Relaxed structures from a DFT study of Mg on Ir's site at the 1/2⟨110⟩ edge dislocation in Ir (Fm-3m)

They can include metastable forms and reference structures, such as a clean host or a free molecule. Learned potentials proposed many of the starting structures, and made any amorphous part.

The defect in the perfect supercell (Ir287Mg), relaxed in PBEsol with the first 48 atoms held:
288
Lattice="21.6691 0 0 10.8345 19.9043 0 0 0 9.383" pbc="T T T"
Ir 5.417 6.635 0
Ir 8.126 6.635 0
Ir 10.835 6.635 0
Ir 13.543 6.635 0
Ir 9.48 2.212 0.782
Ir 17.606 8.846 0.782
Ir 20.315 8.846 0.782
Ir 23.023 8.846 0.782
Ir 20.315 15.481 0.782
Ir 8.126 4.423 1.564
Ir 10.835 4.423 1.564
Ir 18.96 11.058 1.564
Ir 21.669 11.058 1.564
Ir 9.48 0 2.346
Ir 6.772 6.635 2.346
Ir 9.48 6.635 2.346
Ir 12.189 6.635 2.346
Ir 20.315 13.27 2.346
Ir 16.252 8.846 3.128
Ir 18.96 8.846 3.128
Ir 21.669 8.846 3.128
Ir 24.378 8.846 3.128
Ir 9.48 4.423 3.91
Ir 20.315 11.058 3.91
Ir 5.417 6.635 4.692
Ir 8.126 6.635 4.692
Ir 10.835 6.635 4.692
Ir 13.543 6.635 4.692
Ir 9.48 2.212 5.473
Ir 17.606 8.846 5.473
Ir 20.315 8.846 5.473
Ir 23.023 8.846 5.473
Ir 20.315 15.481 5.473
Ir 8.126 4.423 6.255
Ir 10.835 4.423 6.255
Ir 18.96 11.058 6.255
Ir 21.669 11.058 6.255
Ir 9.48 0 7.037
Ir 6.772 6.635 7.037
Ir 9.48 6.635 7.037
Ir 12.189 6.635 7.037
Ir 20.315 13.27 7.037
Ir 16.252 8.846 7.819
Ir 18.96 8.846 7.819
Ir 21.669 8.846 7.819
Ir 24.378 8.846 7.819
Ir 9.48 4.423 8.601
Ir 20.315 11.058 8.601
Ir 0.008 0.013 0.004
Ir 2.708 -0.001 0.001
Ir 5.419 0.002 0.001
Ir 8.127 0 -0.001
Ir 10.834 -0.001 -0.001
Ir 13.541 0.003 0.002
Ir 16.252 -0.001 0
Ir 18.954 0.011 0.003
Ir 16.251 6.635 0.001
Ir 18.961 6.635 0
Ir 21.669 6.636 0.001
Ir 24.378 6.636 0.001
Ir 8.127 13.27 0.001
Ir 10.833 13.27 0
Ir 13.542 13.271 -0.001
Ir 16.252 13.269 0
Ir 18.961 13.27 -0.001
Ir 21.669 13.269 0
Ir 24.378 13.269 0
Ir 27.088 13.271 -0.001
Ir 1.361 2.224 0.785
Ir 4.066 2.212 0.783
Ir 6.772 2.212 0.783
Ir 12.188 2.212 0.783
Ir 14.894 2.213 0.783
Ir 17.599 2.223 0.785
Ir 20.314 2.211 0.78
Ir 6.771 8.845 0.782
Ir 9.48 8.846 0.781
Ir 12.189 8.846 0.783
Ir 14.898 8.845 0.782
Ir 25.732 8.846 0.782
Ir 9.48 15.471 0.791
Ir 12.178 15.489 0.774
Ir 14.896 15.483 0.78
Ir 17.607 15.481 0.782
Ir 23.023 15.48 0.782
Ir 25.734 15.482 0.78
Ir 28.453 15.489 0.775
Ir 2.706 4.418 1.562
Ir 5.418 4.425 1.564
Ir 13.543 4.425 1.564
Ir 16.254 4.418 1.563
Ir 18.961 4.426 1.564
Ir 21.668 4.427 1.564
Ir 8.125 11.055 1.564
Ir 10.836 11.055 1.564
Ir 13.543 11.058 1.563
Ir 16.252 11.057 1.564
Ir 24.378 11.057 1.564
Ir 27.087 11.059 1.563
Ir 10.84 17.693 1.571
Ir 13.539 17.694 1.568
Ir 16.255 17.693 1.567
Ir 18.961 17.692 1.563
Ir 21.667 17.693 1.564
Ir 24.374 17.693 1.567
Ir 27.09 17.694 1.57
Ir 29.788 17.693 1.575
Ir 1.355 0.001 2.342
Ir 4.062 0 2.345
Ir 6.772 0.001 2.346
Ir 12.187 0 2.346
Ir 14.898 0.001 2.345
Ir 17.605 0.002 2.342
Ir 4.063 6.634 2.346
Ir 14.898 6.633 2.346
Ir 17.605 6.635 2.346
Ir 20.315 6.634 2.347
Ir 23.024 6.635 2.346
Ir 12.188 13.272 2.345
Ir 14.898 13.269 2.345
Ir 17.607 13.27 2.345
Ir 23.024 13.269 2.345
Ir 25.733 13.269 2.345
Ir 28.442 13.271 2.346
Ir 31.149 19.895 2.335
Ir 9.48 13.259 2.355
Ir 2.711 2.212 3.131
Ir 5.418 2.212 3.128
Ir 8.126 2.212 3.128
Ir 10.834 2.212 3.128
Ir 13.542 2.211 3.128
Ir 16.249 2.212 3.131
Ir 18.96 2.211 3.122
Ir 21.67 2.212 3.123
Ir 5.418 8.848 3.128
Ir 8.126 8.846 3.128
Ir 10.834 8.845 3.128
Ir 13.542 8.848 3.128
Ir 10.833 15.484 3.13
Ir 13.544 15.48 3.124
Ir 16.252 15.481 3.127
Ir 18.961 15.481 3.127
Ir 21.669 15.481 3.128
Ir 24.377 15.481 3.127
Ir 27.086 15.481 3.125
Ir 29.797 15.483 3.131
Ir 4.064 4.423 3.91
Ir 6.771 4.423 3.91
Ir 12.189 4.423 3.91
Ir 14.896 4.423 3.91
Ir 17.606 4.424 3.91
Ir 20.315 4.418 3.913
Ir 23.024 4.423 3.91
Ir 6.771 11.057 3.909
Ir 9.48 11.063 3.907
Ir 12.189 11.057 3.909
Ir 14.899 11.058 3.909
Ir 17.606 11.059 3.909
Ir 23.024 11.058 3.909
Ir 25.731 11.058 3.909
Ir 12.204 17.692 3.91
Ir 14.904 17.693 3.91
Ir 17.608 17.693 3.909
Ir 20.315 17.693 3.91
Ir 23.022 17.692 3.91
Ir 25.726 17.692 3.909
Ir 28.426 17.693 3.909
Ir 31.149 17.693 3.91
Ir -0.001 -0.002 4.689
Ir 2.709 0 4.694
Ir 5.418 0.001 4.693
Ir 8.126 0.001 4.692
Ir 10.834 0 4.692
Ir 13.543 0 4.692
Ir 16.251 0.001 4.695
Ir 16.253 6.633 4.691
Ir 18.961 6.636 4.691
Ir 21.669 6.635 4.691
Ir 24.376 6.632 4.691
Ir 8.125 13.269 4.696
Ir 10.835 13.27 4.697
Ir 13.546 13.269 4.688
Ir 16.253 13.27 4.691
Ir 18.961 13.27 4.691
Ir 21.669 13.269 4.691
Ir 24.377 13.27 4.691
Ir 27.084 13.269 4.688
Ir 29.796 19.902 4.689
Ir 1.353 2.21 5.474
Ir 4.062 2.212 5.474
Ir 6.771 2.212 5.474
Ir 12.189 2.212 5.474
Ir 14.897 2.212 5.474
Ir 17.607 2.209 5.474
Ir 20.315 2.222 5.465
Ir 6.771 8.846 5.473
Ir 9.48 8.848 5.472
Ir 12.189 8.846 5.473
Ir 14.897 8.848 5.473
Ir 25.732 8.847 5.473
Ir 9.481 15.49 5.484
Ir 12.19 15.479 5.477
Ir 14.897 15.48 5.475
Ir 17.608 15.481 5.474
Ir 23.023 15.48 5.474
Ir 25.733 15.481 5.475
Ir 28.44 15.48 5.478
Ir 10.842 17.693 6.244
Ir 13.54 17.691 6.25
Ir 29.79 17.692 6.248
Ir 2.709 4.423 6.256
Ir 5.417 4.424 6.255
Ir 13.543 4.424 6.256
Ir 16.252 4.423 6.256
Ir 18.959 4.426 6.255
Ir 21.67 4.426 6.256
Ir 8.127 11.054 6.255
Ir 10.834 11.055 6.255
Ir 13.541 11.063 6.257
Ir 16.252 11.056 6.255
Ir 24.377 11.056 6.255
Ir 27.089 11.063 6.257
Ir 16.255 17.693 6.252
Ir 18.962 17.692 6.255
Ir 21.668 17.693 6.256
Ir 24.374 17.693 6.253
Ir 27.091 17.691 6.251
Ir 4.061 -0.001 7.04
Ir 6.772 0.001 7.037
Ir 12.188 0 7.038
Ir 14.899 -0.002 7.039
Ir 20.315 0.01 7.028
Ir 4.063 6.636 7.037
Ir 14.898 6.636 7.037
Ir 17.606 6.635 7.037
Ir 20.315 6.635 7.038
Ir 23.023 6.635 7.037
Ir 9.481 13.27 7.039
Ir 12.196 13.258 7.035
Ir 14.901 13.268 7.036
Ir 17.607 13.269 7.036
Ir 23.023 13.269 7.036
Ir 25.729 13.269 7.037
Ir 28.434 13.257 7.034
Ir 12.177 19.897 7.044
Ir 28.452 19.897 7.045
Ir 2.707 2.21 7.82
Ir 5.418 2.212 7.819
Ir 8.126 2.212 7.819
Ir 10.834 2.211 7.82
Ir 13.543 2.212 7.819
Ir 16.253 2.21 7.82
Ir 18.962 2.211 7.819
Ir 21.668 2.212 7.819
Ir 5.417 8.846 7.819
Ir 8.126 8.846 7.819
Ir 10.834 8.846 7.819
Ir 13.544 8.846 7.819
Ir 10.841 15.47 7.816
Ir 13.543 15.482 7.819
Ir 16.254 15.478 7.817
Ir 18.961 15.482 7.82
Ir 21.668 15.482 7.82
Ir 24.376 15.479 7.818
Ir 27.088 15.482 7.819
Ir 29.787 15.468 7.816
Ir 4.064 4.423 8.601
Ir 6.772 4.423 8.601
Ir 12.189 4.423 8.601
Ir 14.897 4.423 8.6
Ir 17.606 4.426 8.6
Ir 20.315 4.42 8.601
Ir 23.024 4.427 8.6
Ir 6.771 11.054 8.602
Ir 9.48 11.06 8.601
Ir 12.189 11.055 8.603
Ir 14.898 11.058 8.602
Ir 17.606 11.058 8.601
Ir 23.023 11.058 8.601
Ir 25.731 11.058 8.602
Ir 12.205 17.692 8.6
Ir 14.911 17.693 8.6
Ir 17.597 17.693 8.601
Ir 20.315 17.693 8.601
Ir 23.032 17.693 8.601
Ir 25.719 17.692 8.603
Ir 28.425 17.693 8.602
Mg 31.149 17.692 8.601
